Relaxed structures from a DFT study of these cases:
- an O vacancy with added H near the interface of amorphous HfO2 on amorphous In2O3
- an O vacancy near the interface of amorphous HfO2 on amorphous In2O3

They can include metastable forms and reference structures, such as a clean host or a free molecule. Learned potentials proposed many of the starting structures, and made any amorphous part.

A periodic cell (HHf40In52O157, charge +1), relaxed in r2SCAN:
250
Lattice="11 0 0 0 11 0 0 0 26.2338" pbc="T T T"
O 5.855 9.436 0.131
Hf 7.665 8.143 0.206
O 0.122 4.535 0.327
Hf 5.691 5.385 0.346
O 9.501 7.152 0.252
In 1.917 5.691 0.451
O 4.009 6.396 0.468
O 1.018 0.776 0.61
In 9.812 0.275 0.666
O 7.683 0.908 0.725
O 2.754 3.665 0.999
O 2.83 9.583 1.094
In 5.703 0.281 1.385
In 0.769 2.914 1.474
In 4.409 8.228 1.506
O 3.758 1.225 1.607
O 6.506 7.099 1.56
O 8.615 9.352 1.609
O 9.837 2.039 1.946
In 10.712 8.256 1.895
O 1.529 7.157 1.969
In 7.844 2.936 2.135
O 5.661 4.457 2.103
In 2.093 0.095 2.458
O 6.113 1.859 2.71
In 4.208 2.993 2.732
O 0.955 4.672 2.916
O 8.239 4.869 2.861
O 5.424 9.808 2.937
O 0.211 10.075 2.989
O 1.31 1.899 3.313
In 7.437 9.252 3.301
O 4.32 7.26 3.419
In 6.397 5.946 3.475
In 10.1 5.289 3.624
In 2.341 6.359 3.714
O 10.093 7.415 3.735
In 10.204 1.534 4.001
O 3.512 4.452 4.141
O 8.203 2.232 4.217
O 7.147 7.614 4.425
O 2.655 10.541 4.489
In 6.361 1.046 4.716
O 4.356 1.983 4.695
In 1.621 3.544 4.657
In 4.205 8.973 4.779
O 7.896 10.555 4.832
O 10.47 3.469 4.942
In 0.755 9.547 4.984
O 2.23 8.013 5.153
O 6.398 5.006 5.431
O 1.354 5.565 5.531
In 8.921 7.555 5.558
O 10.675 0.456 5.689
O 9.205 5.534 5.681
In 8.232 3.655 5.777
In 4.771 3.701 5.864
O 5.096 10.617 6.053
In 3.208 0.814 6.153
O 6.655 2.415 6.387
O 1.847 2.536 6.466
O 10.342 8.873 6.459
O 4.576 7.884 6.611
In 8.954 10.525 6.654
In 10.827 4.876 6.846
In 2.644 6.731 6.897
O 7.573 7.912 7.12
O 4.133 5.177 7.233
In 5.979 6.332 7.172
In 0.31 1.598 7.545
O 4.193 2.273 7.517
O 9.688 3.17 7.584
O 1.876 10.893 7.638
In 5.686 9.374 7.79
In 6.009 1.412 8.076
O 1.502 4.979 8.131
O 7.391 10.775 8.071
O 10.097 0.123 8.399
O 1.579 7.691 8.404
In 2.936 3.591 8.527
O 9.836 5.985 8.497
In 0.432 9.397 8.513
O 7.227 5.145 8.601
In 8.202 7.255 9.033
O 5.955 7.713 9.051
O 4.707 10.903 9.074
O 1.499 2.128 9.408
In 9.047 4.006 9.449
In 2.71 0.345 9.64
In 0.647 6.186 9.554
O 9.643 8.806 9.616
O 6.502 2.306 9.86
In 8.646 10.88 9.996
O 4.043 4.284 10.097
In 6.078 4.37 10.19
O 1.372 9.956 10.43
O 9.424 1.894 10.649
O 10.76 4.514 10.573
O 6.743 10.099 10.885
In 5.533 0.828 11.053
In 5.728 8.072 11.076
In 0.435 2.586 11.212
O 7.93 7.388 11.153
O 3.635 7.468 11.248
O 7.947 4.306 11.327
O 0.623 7.043 11.427
O 3.543 1.098 11.487
O 5.78 5.934 11.622
In 9.789 8.243 11.68
In 2.029 8.59 11.836
In 3.718 5.431 11.855
O 1.988 4.166 12.018
O 9.121 10.261 12.052
In 8.38 2.587 12.447
O 6.802 1.239 12.643
In 0.202 5.298 12.678
In 7.615 5.925 12.703
O 1.067 1.309 13.021
In 3.04 2.531 13.022
O 10.373 3.44 13.025
O 4.729 3.716 13.016
O 5.858 8.773 13.095
O 9.519 6.695 13.238
In 7.271 10.287 13.196
O 0.209 8.903 13.297
O 3.089 9.037 13.582
In 10.374 10.803 13.597
O 3.829 6.04 14.001
O 9.259 1.511 14.147
O 7.373 3.708 14.239
O 6.406 6.288 14.44
In 2.389 10.753 14.417
O 0.748 6.229 14.536
Hf 4.638 7.945 14.485
O 3.79 1.265 14.611
O 1.668 3.723 14.622
Hf 5.468 4.383 14.722
Hf 0.154 2.53 14.795
O 8.861 9.378 14.772
Hf 10.376 7.738 14.918
O 6.917 0.398 15.245
O 0.555 0.315 15.309
Hf 2.424 5.568 15.455
Hf 8.008 2.346 15.665
O 9.805 3.672 15.78
O 3.75 3.989 15.839
O 6.049 8.512 15.788
O 8.978 6.483 15.938
O 0.965 8.414 15.966
O 3.708 9.968 16.01
Hf 5.009 0.657 16.183
O 3.465 7.228 16.188
O 5.983 2.635 16.299
Hf 7.042 6.934 16.425
Hf 8.064 10.208 16.558
O 9.14 0.945 16.694
O 5.793 5.362 16.66
O 0.968 2.208 16.849
Hf 2.465 8.73 17.07
O 10.088 9.619 17.221
Hf 2.719 3.084 17.33
Hf 9.452 4.941 17.336
Hf 0.024 0.44 17.37
O 1.909 5.075 17.44
O 8.129 3.322 17.547
O 3.678 1.235 17.626
O 7.86 8.437 17.58
O 6.126 10.622 17.575
Hf 6.321 4.047 17.991
O 10.485 6.747 18.086
O 1.683 10.45 18.125
O 7.7 5.716 18.295
O 4.401 3.614 18.43
O 10.755 4.281 18.72
H 3.501 5.538 18.755
O 2.23 7.699 18.829
O 8.284 10.493 18.849
O 5.649 7.495 18.932
Hf 9.7 8.538 18.881
Hf 6.508 9.389 19.112
O 10.531 1.35 19.169
Hf 0.986 5.98 19.202
Hf 3.021 0.296 19.427
O 2.228 2.642 19.488
O 4.248 9.664 19.559
O 3.312 5.598 19.709
O 8.091 8.055 19.939
O 6.13 4.391 20.103
Hf 0.279 2.963 20.179
Hf 3.876 7.675 20.17
O 10.412 9.906 20.245
Hf 9.011 0.611 20.344
Hf 6.988 6.434 20.276
O 4.384 1.437 20.39
Hf 4.163 3.491 20.415
O 10.988 7.443 20.479
O 7.264 1.774 20.646
O 0.545 4.885 21.021
O 8.56 5.191 21.064
O 6.812 10.149 21.063
O 1.909 10.84 21.163
O 9.58 2.544 21.286
O 5.375 7.024 21.367
Hf 0.762 9.114 21.623
Hf 7.511 3.538 21.726
O 2.588 7.998 21.708
Hf 5.801 0.801 21.793
O 3.171 4.394 21.909
Hf 9.849 6.481 22.028
O 1.077 2.411 22.055
O 5.389 2.837 22.216
O 7.836 7.38 22.213
O 9.195 0.124 22.309
O 9.972 8.518 22.641
O 4.208 0.02 22.736
Hf 7.997 9.496 22.841
O 6.423 4.929 22.898
Hf 2.331 0.983 22.986
Hf 1.334 4.375 22.994
O 0.724 6.436 23.008
Hf 10.122 1.803 23.299
Hf 6.257 6.892 23.387
O 8.1 2.777 23.457
Hf 4.441 4.316 23.529
O 6.096 8.899 23.545
O 6.782 0.325 23.587
O 4.37 6.385 23.687
O 1.158 9.084 23.675
Hf 2.528 7.312 23.818
O 0.652 0.586 23.891
O 2.958 2.747 23.875
O 10.653 3.706 23.889
O 9.416 6.261 24.017
O 2.45 5.208 24.457
Hf 4.966 10.281 24.56
Hf 10.434 7.972 24.714
O 8.521 9.015 24.75
O 3.504 8.857 24.76
O 3.055 0.355 24.926
O 9.303 1.225 25.056
Hf 7.363 1.854 25.158
O 6.839 6.556 25.31
O 5.053 3.863 25.394
In 9.44 4.779 25.463
O 1.299 7.437 25.497
O 5.422 1.126 25.587
Hf 1.787 9.945 25.635
In 3.531 2.216 25.909
O 7.772 3.695 26.196
O 10.826 9.489 26.198

A periodic cell (HHf40In52O157, charge +3), relaxed in r2SCAN:
250
Lattice="11 0 0 0 11 0 0 0 26.2338" pbc="T T T"
Hf 7.556 8.144 0.046
O 0.056 9.547 0.097
O 1.56 1.053 0.167
Hf 5.338 5.376 0.162
O 9.455 7.109 0.173
O 5.785 9.484 0.258
In 9.501 10.98 0.432
O 3.744 6.48 0.507
O 10.86 4.542 0.573
O 7.56 0.856 0.663
O 2.685 3.726 0.932
In 1.685 5.706 0.883
O 2.89 9.822 1.045
In 0.748 2.774 1.215
In 5.642 0.346 1.402
In 4.254 8.274 1.455
O 3.802 1.342 1.633
O 8.645 9.307 1.556
O 9.95 1.704 1.685
O 6.509 7.44 1.715
In 8.001 2.779 1.997
O 5.501 4.692 1.997
In 10.726 8.442 1.98
O 1.56 7.465 2.155
In 2.232 0.162 2.508
O 6.128 2.063 2.614
In 4.215 3.115 2.695
O 8.257 4.696 2.885
O 1.099 4.961 2.922
O 1.374 1.992 3.141
O 0.278 10.252 3.119
In 7.397 9.049 3.223
O 5.597 10.174 3.219
In 6.536 5.906 3.357
O 4.225 7.519 3.428
In 10.128 5.328 3.509
O 9.927 7.445 3.656
In 10.339 1.329 3.786
In 2.348 6.527 3.883
O 8.323 1.942 4
O 3.52 4.496 4.179
In 6.396 0.914 4.515
O 7.107 7.51 4.516
O 2.731 10.581 4.514
O 4.404 1.972 4.634
O 10.452 3.397 4.564
In 1.578 3.621 4.607
O 7.925 10.339 4.835
In 4.277 9.048 4.89
In 0.857 9.665 5.134
O 6.474 4.935 5.344
O 2.261 8.097 5.381
In 8.382 3.531 5.458
O 9.291 5.476 5.602
O 1.347 5.585 5.617
In 8.95 7.521 5.595
O 10.713 0.509 5.669
In 4.833 3.698 5.781
In 3.263 0.887 6.137
O 6.803 2.304 6.177
O 5.137 10.66 6.177
O 1.864 2.563 6.395
O 10.362 8.892 6.448
In 8.985 10.556 6.593
O 4.652 7.877 6.66
In 10.804 5.005 7.003
In 6.088 6.3 7.05
In 2.685 6.739 7.06
O 4.239 5.175 7.233
O 7.603 7.857 7.167
O 4.271 2.336 7.45
O 9.713 3.146 7.392
In 0.353 1.596 7.498
O 1.895 10.884 7.565
In 6.058 1.344 7.842
In 5.755 9.299 7.878
O 7.438 10.726 8.069
O 1.604 5.046 8.189
O 10.094 6.481 8.309
O 10.134 0.105 8.355
In 3.005 3.611 8.503
O 7.322 5.134 8.578
O 1.715 7.724 8.623
In 0.365 9.276 8.556
O 4.734 10.944 8.998
In 8.268 7.17 9.083
O 5.997 7.637 9.135
In 8.742 3.506 9.311
O 1.546 2.159 9.351
In 2.68 0.32 9.566
O 6.682 2.365 9.58
In 0.686 6.104 9.721
O 9.584 8.852 9.703
O 10.46 4.396 10.029
In 8.662 10.805 9.959
In 6.058 4.482 10.142
O 4.068 4.134 10.188
O 1.331 10.012 10.458
O 9.382 1.807 10.639
In 5.624 0.81 10.819
O 6.708 10.001 10.883
In 0.402 2.907 11.076
O 7.942 7.305 11.206
In 5.709 7.992 11.172
O 7.847 4.265 11.294
O 3.598 7.439 11.287
O 3.637 1.009 11.351
O 0.497 7.153 11.498
O 1.686 4.688 11.641
O 5.741 5.873 11.745
In 9.712 8.274 11.81
In 2.022 8.623 11.84
In 3.658 5.408 11.906
O 9.05 10.297 12.048
In 8.291 2.59 12.403
O 6.705 1.232 12.512
In 7.695 5.857 12.735
O 1.018 1.654 12.777
O 10.238 3.675 12.914
In 3.133 2.157 12.979
In 0.243 5.52 13.008
O 4.392 3.729 13.137
In 10.533 0.085 13.2
O 5.819 8.69 13.211
In 7.188 10.281 13.17
O 0.209 9.114 13.331
O 9.528 6.807 13.438
O 3.111 9.09 13.588
O 9.227 1.569 14.024
O 7.177 3.555 14.182
O 3.967 6.138 14.219
O 1.455 4.074 14.443
Hf 0.082 2.696 14.632
O 6.697 6.109 14.561
O 3.597 1.081 14.711
Hf 4.54 8.117 14.695
O 8.672 9.275 14.686
Hf 5.377 4.41 14.765
O 0.819 6.582 14.779
In 2.223 10.473 14.796
O 0.447 0.569 15.116
Hf 10.432 8.099 15.102
O 6.792 0.373 15.16
Hf 7.864 2.243 15.594
Hf 2.418 5.615 15.571
O 9.655 3.637 15.698
O 1.169 8.967 15.812
O 3.597 3.92 15.876
O 6.138 8.485 15.896
O 3.791 9.829 16.185
Hf 4.914 0.642 16.27
O 5.848 2.626 16.303
O 9.21 6.564 16.284
Hf 7.125 6.868 16.431
O 3.34 7.251 16.434
Hf 7.997 10.072 16.439
O 9.014 0.856 16.594
O 5.674 5.402 16.687
O 0.886 2.308 16.794
O 10.034 9.47 16.908
Hf 10.92 0.545 17.232
Hf 9.332 4.782 17.29
Hf 2.313 8.646 17.399
Hf 2.631 3.116 17.46
O 8.002 3.248 17.495
O 1.858 5.072 17.494
O 6.234 10.733 17.535
O 3.637 1.21 17.811
O 7.837 8.388 17.754
Hf 6.204 4.029 17.996
O 0.657 7.541 18.14
O 1.505 10.566 18.075
O 7.581 5.642 18.265
O 4.317 3.647 18.552
O 10.609 4.555 18.759
Hf 9.891 8.606 18.841
O 8.552 10.402 18.778
H 3.687 6.152 18.88
O 10.474 1.396 19.105
Hf 6.669 9.609 19.11
O 3.101 8.974 19.329
Hf 1.162 5.956 19.351
Hf 3 0 19.466
O 2.047 3.089 19.534
O 5.816 7.828 19.463
O 3.144 6.317 19.664
O 8.952 7.212 19.911
O 4.976 10.479 19.928
Hf 0.082 3.045 20.148
O 6.109 4.382 20.125
Hf 7.052 6.377 20.277
O 10.448 9.826 20.329
Hf 9.024 0.504 20.435
Hf 4.051 3.35 20.516
O 7.131 1.572 20.557
O 0.403 7.403 20.644
O 3.657 1.377 20.963
Hf 4.279 8.223 20.997
O 7.316 10.097 21.043
O 0.341 4.928 21.113
O 9.419 2.486 21.244
O 1.897 10.632 21.247
O 8.391 5.091 21.309
Hf 5.7 0.51 21.611
Hf 7.375 3.369 21.705
O 5.458 6.744 21.687
O 3.147 4.454 21.831
Hf 0.834 8.987 21.811
Hf 9.788 6.524 21.867
O 0.88 2.477 22
O 7.769 7.567 22.024
O 5.347 2.638 22.114
O 2.669 7.84 22.136
O 9.292 0.108 22.4
O 4.798 9.694 22.37
O 9.992 8.495 22.688
Hf 2.235 1.081 22.758
Hf 1.194 4.429 23.02
Hf 8.104 9.482 22.961
O 6.401 4.627 23.103
Hf 10.055 1.823 23.33
O 0.438 6.376 23.25
O 8.039 2.603 23.406
O 6.664 0.147 23.465
Hf 4.369 4.293 23.53
Hf 6.668 6.567 23.491
O 0.67 0.579 23.828
O 2.875 2.736 23.817
O 8.939 6.313 23.885
O 1.177 8.95 23.9
O 10.601 3.717 24.017
O 3.275 0.145 24.228
O 4.699 6.251 24.198
Hf 2.634 7.219 24.168
O 6.574 8.543 24.221
O 2.539 5.165 24.303
Hf 5.087 10.06 24.538
Hf 10.482 7.862 24.757
O 8.848 9.268 24.925
O 9.205 1.196 25.026
O 3.56 8.776 25.029
Hf 7.235 1.869 25.123
O 4.982 3.672 25.386
O 5.321 0.989 25.505
In 9.298 4.918 25.503
Hf 1.853 10.188 25.503
O 6.949 6.283 25.598
O 1.203 7.133 25.632
In 3.425 2.127 25.849
O 7.81 3.547 26.162

A periodic cell (HHf40In52O157, charge +3), relaxed in r2SCAN:
250
Lattice="11 0 0 0 11 0 0 0 26.2338" pbc="T T T"
Hf 7.558 8.143 0.027
O 0.054 9.572 0.106
O 1.542 1.071 0.189
Hf 5.433 5.497 0.226
O 9.484 7.142 0.187
O 5.82 9.51 0.295
O 3.73 6.476 0.471
In 9.517 10.996 0.475
O 10.838 4.57 0.594
O 7.579 0.856 0.68
In 1.699 5.697 0.867
O 2.65 3.719 0.974
O 2.891 9.859 1.059
In 0.716 2.79 1.215
In 5.645 0.366 1.422
In 4.193 8.268 1.435
O 6.358 7.25 1.508
O 8.615 9.281 1.554
O 3.8 1.355 1.651
O 9.929 1.728 1.72
In 7.983 2.823 2.015
O 5.484 4.681 2.025
In 10.765 8.424 1.951
O 1.634 7.492 2.131
In 2.204 0.198 2.505
O 6.125 2.073 2.629
In 4.199 3.138 2.698
O 8.221 4.739 2.918
O 1.087 5.001 2.921
O 0.256 10.266 3.094
O 1.349 2.021 3.152
O 5.609 10.205 3.248
In 7.458 9.198 3.262
In 6.46 5.959 3.362
O 4.27 7.526 3.428
In 10.111 5.357 3.491
O 10.028 7.481 3.683
In 10.323 1.385 3.819
In 2.359 6.546 3.873
O 8.306 2.002 4.026
O 3.51 4.54 4.183
O 7.181 7.57 4.404
In 6.366 0.982 4.545
O 2.713 10.614 4.512
O 4.379 2.023 4.643
O 10.446 3.447 4.591
In 1.574 3.655 4.595
In 4.269 9.09 4.871
O 7.921 10.437 4.875
In 0.832 9.669 5.096
O 6.432 5.023 5.355
O 2.261 8.127 5.351
In 8.338 3.601 5.451
O 9.27 5.511 5.586
O 1.347 5.622 5.609
In 8.961 7.547 5.587
O 10.714 0.526 5.672
In 4.809 3.75 5.797
In 3.239 0.923 6.141
O 6.759 2.39 6.193
O 5.121 10.715 6.177
O 1.844 2.591 6.379
O 10.358 8.924 6.449
O 4.641 7.929 6.645
In 8.99 10.585 6.624
In 10.798 5.012 6.955
In 2.668 6.773 7.037
In 6.056 6.35 7.09
O 7.59 7.897 7.129
O 4.214 5.222 7.254
O 9.702 3.182 7.408
In 0.344 1.636 7.497
O 4.243 2.379 7.458
O 1.888 10.925 7.59
In 6.039 1.402 7.862
In 5.729 9.361 7.87
O 7.422 10.776 8.073
O 1.576 5.054 8.169
O 10.056 6.47 8.271
O 10.127 0.152 8.368
In 2.997 3.654 8.533
O 7.305 5.173 8.582
O 1.687 7.752 8.588
In 0.379 9.341 8.554
O 4.725 10.996 9.013
In 8.256 7.213 9.056
O 5.988 7.688 9.105
O 1.524 2.198 9.345
In 8.75 3.571 9.322
In 2.675 0.372 9.588
O 6.675 2.402 9.597
In 0.655 6.14 9.664
O 9.571 8.89 9.673
In 8.636 10.848 9.963
O 10.441 4.46 10.118
O 4.072 4.16 10.205
In 6.059 4.504 10.153
O 1.339 10.031 10.456
O 9.377 1.847 10.627
In 5.594 0.877 10.855
O 6.667 10.046 10.893
In 0.394 2.903 11.072
O 7.918 7.335 11.177
O 3.59 7.447 11.237
In 5.691 8.031 11.152
O 7.843 4.302 11.306
O 3.607 1.121 11.352
O 0.469 7.169 11.444
O 1.711 4.674 11.632
O 5.733 5.916 11.729
In 9.687 8.297 11.775
In 2.013 8.612 11.818
In 3.666 5.427 11.931
O 9.029 10.312 12.041
In 8.314 2.628 12.408
O 6.731 1.269 12.517
In 7.643 5.9 12.742
O 0.983 1.612 12.753
O 10.261 3.665 12.933
In 0.183 5.521 12.875
In 3.056 2.263 13.007
In 10.523 0.069 13.207
O 4.451 3.724 13.165
O 5.833 8.686 13.214
In 7.173 10.303 13.166
O 0.193 9.099 13.296
O 9.484 6.823 13.398
O 3.111 9.02 13.571
O 9.254 1.571 14.018
O 7.233 3.612 14.188
O 3.959 6.104 14.167
O 1.62 3.906 14.321
O 3.637 1.02 14.595
Hf 0.139 2.664 14.643
O 6.642 6.135 14.585
O 0.779 6.521 14.638
Hf 4.561 8.062 14.683
O 8.682 9.255 14.702
In 2.236 10.445 14.731
Hf 5.391 4.392 14.803
O 6.853 0.364 15.137
O 0.481 0.544 15.119
Hf 10.401 8.052 15.057
Hf 2.353 5.557 15.467
Hf 7.893 2.24 15.558
O 9.709 3.629 15.687
O 1.153 8.905 15.754
O 6.118 8.46 15.936
O 3.603 3.976 16.034
O 3.774 9.773 16.149
Hf 4.888 0.669 16.194
O 5.862 2.627 16.215
O 9.211 6.551 16.266
O 3.289 7.172 16.373
Hf 8.027 10.093 16.448
Hf 7.126 6.859 16.467
O 9.067 0.87 16.586
O 5.693 5.38 16.739
O 0.935 2.315 16.787
O 10.053 9.501 16.914
O 1.449 5.06 17.224
Hf 10.968 0.575 17.258
Hf 9.388 4.76 17.265
Hf 2.314 8.621 17.293
O 8.008 3.263 17.448
O 6.213 10.774 17.499
O 3.559 1.147 17.608
Hf 2.587 3.281 17.636
O 7.841 8.395 17.783
Hf 6.215 3.983 18.006
O 0.645 7.558 18.116
O 1.512 10.46 18.171
O 7.628 5.629 18.288
O 4.491 3.16 18.61
O 10.569 4.441 18.829
Hf 9.91 8.633 18.816
O 8.506 10.414 18.783
O 10.348 1.395 19.085
Hf 6.608 9.669 19.082
Hf 1.047 5.836 19.26
Hf 2.905 0.378 19.409
O 1.905 2.176 19.421
O 2.634 4.665 19.412
O 3.008 8.321 19.412
O 5.841 7.877 19.495
H 2.143 8.13 19.822
O 9.103 7.147 19.9
O 4.791 10.411 19.93
O 6.058 4.482 20.131
Hf 0.13 2.945 20.203
Hf 7.122 6.428 20.243
O 10.444 9.82 20.339
Hf 8.998 0.504 20.432
O 7.142 1.633 20.566
Hf 4.149 3.52 20.551
O 0.618 7.405 20.659
O 7.243 10.142 21.036
O 3.752 1.485 21.054
O 0.299 4.894 21.132
Hf 4.4 8.383 21.117
O 1.988 10.616 21.236
O 9.48 2.461 21.28
O 8.38 5.129 21.337
Hf 5.7 0.586 21.63
O 5.498 6.824 21.704
Hf 7.409 3.403 21.767
Hf 0.878 9.016 21.849
Hf 9.872 6.515 21.86
O 0.961 2.495 22.041
O 3.19 4.517 21.962
O 7.827 7.621 21.991
O 5.426 2.699 22.189
O 2.783 7.899 22.191
O 9.299 0.116 22.406
O 4.821 9.834 22.459
O 10.043 8.501 22.68
Hf 2.317 1.092 22.77
Hf 8.139 9.509 22.962
Hf 1.259 4.457 23.051
O 6.435 4.666 23.138
O 0.527 6.399 23.246
Hf 10.114 1.825 23.355
O 8.111 2.655 23.442
O 6.7 0.216 23.492
Hf 6.72 6.6 23.462
Hf 4.418 4.316 23.634
O 0.719 0.564 23.807
O 2.924 2.741 23.866
O 9.032 6.329 23.85
O 1.215 8.959 23.924
O 10.659 3.712 24.044
O 4.752 6.294 24.226
Hf 2.689 7.227 24.217
O 6.581 8.572 24.223
O 3.298 0.178 24.291
O 2.561 5.176 24.402
Hf 5.119 10.116 24.593
Hf 10.51 7.867 24.752
O 8.864 9.258 24.902
O 9.245 1.183 25.038
Hf 7.278 1.867 25.136
O 3.594 8.809 25.072
O 5.348 1.035 25.538
O 5.01 3.744 25.493
In 9.297 4.935 25.491
O 7.081 6.26 25.515
Hf 1.862 10.215 25.512
O 1.215 7.162 25.654
In 3.438 2.168 25.889
O 7.847 3.545 26.182

A periodic cell (HHf40In52O157, charge +3), relaxed in r2SCAN:
250
Lattice="11 0 0 0 11 0 0 0 26.2338" pbc="T T T"
Hf 7.557 8.148 0.012
O 0.05 9.568 0.095
O 1.54 1.067 0.208
O 9.482 7.132 0.17
Hf 5.437 5.518 0.264
O 5.809 9.506 0.285
O 3.734 6.494 0.464
In 9.526 10.996 0.489
O 10.85 4.582 0.574
O 7.585 0.846 0.694
O 2.655 3.716 0.939
In 1.701 5.708 0.855
O 2.886 9.851 1.034
In 0.72 2.804 1.225
In 5.65 0.365 1.423
O 6.361 7.24 1.506
In 4.192 8.279 1.455
O 8.617 9.269 1.546
O 3.804 1.35 1.641
O 9.934 1.734 1.719
In 10.764 8.415 1.948
In 7.987 2.822 2.025
O 5.476 4.683 2.046
O 1.633 7.486 2.134
In 2.199 0.192 2.483
O 6.125 2.073 2.629
In 4.193 3.126 2.701
O 8.238 4.755 2.877
O 1.096 4.989 2.913
O 0.254 10.258 3.087
O 1.361 2.017 3.151
O 5.617 10.19 3.234
In 7.467 9.185 3.261
In 6.484 5.943 3.376
O 4.266 7.52 3.433
In 10.121 5.349 3.504
O 10.023 7.471 3.679
In 10.328 1.373 3.813
In 2.357 6.534 3.88
O 8.309 1.996 4.027
O 3.508 4.527 4.189
O 7.184 7.564 4.412
In 6.372 0.97 4.539
O 2.719 10.599 4.491
O 4.384 2.01 4.638
O 10.445 3.433 4.565
In 1.569 3.65 4.608
In 4.272 9.076 4.881
O 7.929 10.429 4.868
In 0.843 9.665 5.099
O 6.45 5.004 5.358
O 2.266 8.114 5.36
In 8.367 3.571 5.484
O 9.286 5.495 5.605
O 1.334 5.611 5.617
In 8.967 7.53 5.594
O 10.716 0.513 5.665
In 4.819 3.735 5.796
In 3.24 0.909 6.126
O 6.762 2.373 6.19
O 5.131 10.698 6.166
O 1.844 2.575 6.38
O 10.365 8.908 6.444
O 4.652 7.908 6.649
In 8.997 10.569 6.621
In 10.8 5.015 7.01
In 6.067 6.325 7.1
In 2.674 6.755 7.05
O 7.6 7.874 7.143
O 4.226 5.2 7.258
O 9.694 3.156 7.379
In 0.353 1.609 7.498
O 4.245 2.357 7.452
O 1.894 10.899 7.56
In 6.036 1.367 7.841
In 5.748 9.324 7.875
O 7.429 10.753 8.069
O 1.603 5.049 8.177
O 10.099 6.504 8.305
O 10.138 0.121 8.364
In 3.005 3.628 8.536
O 7.311 5.149 8.581
O 1.715 7.733 8.615
In 0.36 9.279 8.562
O 4.729 10.957 8.989
In 8.268 7.185 9.077
O 5.993 7.648 9.12
O 1.537 2.17 9.342
In 8.725 3.512 9.303
In 2.672 0.328 9.557
O 6.674 2.381 9.574
In 0.701 6.102 9.721
O 9.561 8.872 9.693
O 10.451 4.397 9.996
In 8.648 10.822 9.962
O 4.072 4.125 10.224
In 6.056 4.494 10.156
O 1.331 10.014 10.447
O 9.37 1.817 10.625
In 5.612 0.825 10.817
O 6.68 10.002 10.883
In 0.387 2.913 11.058
O 7.918 7.307 11.198
In 5.693 7.993 11.173
O 3.626 1.042 11.323
O 7.851 4.284 11.285
O 3.586 7.426 11.252
O 0.461 7.183 11.469
O 1.671 4.739 11.567
O 5.732 5.878 11.758
In 9.678 8.286 11.81
In 2.016 8.614 11.826
In 3.654 5.413 11.944
O 9.033 10.308 12.042
In 8.292 2.607 12.392
O 6.71 1.244 12.493
O 1.004 1.649 12.741
In 7.669 5.861 12.755
O 10.249 3.681 12.896
In 0.214 5.535 12.947
In 3.108 2.17 12.965
In 10.524 0.088 13.196
O 4.375 3.729 13.188
O 5.808 8.679 13.223
In 7.166 10.283 13.161
O 0.202 9.125 13.324
O 9.498 6.809 13.423
O 3.1 9.043 13.57
O 9.244 1.585 14.001
O 7.195 3.58 14.156
O 3.971 6.128 14.228
O 1.532 4.032 14.335
O 3.608 1.026 14.625
Hf 0.125 2.7 14.612
O 6.689 6.088 14.602
O 0.81 6.596 14.679
Hf 4.535 8.109 14.722
O 8.677 9.265 14.664
Hf 5.373 4.394 14.811
In 2.216 10.438 14.771
O 6.821 0.361 15.119
O 0.465 0.584 15.103
Hf 10.435 8.105 15.088
Hf 7.869 2.231 15.548
Hf 2.356 5.604 15.527
O 9.689 3.628 15.678
O 1.167 8.956 15.816
O 6.158 8.462 15.911
O 3.573 3.971 16.041
O 3.812 9.767 16.122
Hf 4.873 0.65 16.217
O 5.848 2.634 16.214
O 9.226 6.546 16.301
Hf 7.998 10.067 16.41
Hf 7.135 6.844 16.463
O 3.276 7.198 16.466
O 9.019 0.852 16.568
O 5.676 5.38 16.739
O 0.925 2.329 16.791
O 10.02 9.469 16.881
Hf 10.934 0.593 17.228
Hf 9.39 4.75 17.273
O 1.428 5.036 17.26
O 8.002 3.258 17.443
Hf 2.319 8.654 17.424
O 6.227 10.77 17.498
Hf 2.562 3.246 17.626
O 3.557 1.085 17.654
O 7.836 8.396 17.776
Hf 6.217 3.983 18.003
O 1.431 10.535 18.117
O 0.672 7.561 18.15
O 7.614 5.621 18.285
O 4.499 3.117 18.596
Hf 9.893 8.622 18.799
O 8.546 10.414 18.784
O 10.551 4.444 18.867
O 10.36 1.408 19.083
Hf 6.654 9.682 19.083
Hf 1.037 5.831 19.27
Hf 2.936 0.183 19.43
O 2.691 4.739 19.435
O 3.077 8.939 19.377
O 1.983 2.245 19.488
O 5.825 7.91 19.48
O 9.027 7.181 19.893
O 4.937 10.517 19.968
O 6.017 4.464 20.116
Hf 0.151 2.931 20.212
Hf 7.064 6.427 20.236
O 10.466 9.8 20.322
Hf 9.023 0.501 20.442
Hf 4.061 3.414 20.468
O 7.161 1.64 20.58
O 0.498 7.312 20.668
Hf 4.359 8.472 21.023
O 3.741 1.42 21.061
O 7.293 10.144 21.051
O 0.339 4.844 21.171
O 9.498 2.445 21.299
O 8.363 5.117 21.297
O 1.932 10.639 21.287
Hf 5.717 0.6 21.636
H 3.313 5.697 21.637
O 5.446 6.843 21.663
Hf 7.391 3.409 21.755
Hf 9.831 6.507 21.843
Hf 0.88 8.953 21.754
O 3.288 4.761 21.906
O 7.797 7.607 21.99
O 0.96 2.487 22.077
O 2.783 7.788 22.098
O 5.375 2.735 22.16
O 9.33 0.098 22.414
O 4.773 9.853 22.45
O 10.041 8.487 22.651
Hf 2.298 1.064 22.771
Hf 8.142 9.499 22.95
Hf 1.181 4.423 23.123
O 6.449 4.668 23.151
O 0.495 6.375 23.268
Hf 10.099 1.799 23.363
O 8.084 2.628 23.428
Hf 6.673 6.621 23.443
O 6.702 0.196 23.499
O 2.939 2.803 23.75
Hf 4.465 4.292 23.679
O 9.013 6.333 23.846
O 0.722 0.586 23.874
O 1.226 8.955 23.855
O 10.612 3.704 24.081
O 4.728 6.294 24.198
Hf 2.679 7.23 24.19
O 6.572 8.579 24.217
O 3.301 0.245 24.338
O 2.557 5.173 24.386
Hf 5.118 10.123 24.587
Hf 10.508 7.858 24.719
O 8.867 9.242 24.891
O 9.235 1.168 25.046
O 3.58 8.827 25.015
Hf 7.288 1.863 25.148
O 5.362 1.05 25.538
O 5.015 3.754 25.514
In 9.26 4.974 25.526
O 7.06 6.27 25.503
Hf 1.843 10.205 25.488
O 1.228 7.191 25.641
In 3.426 2.144 25.871
O 7.84 3.544 26.189
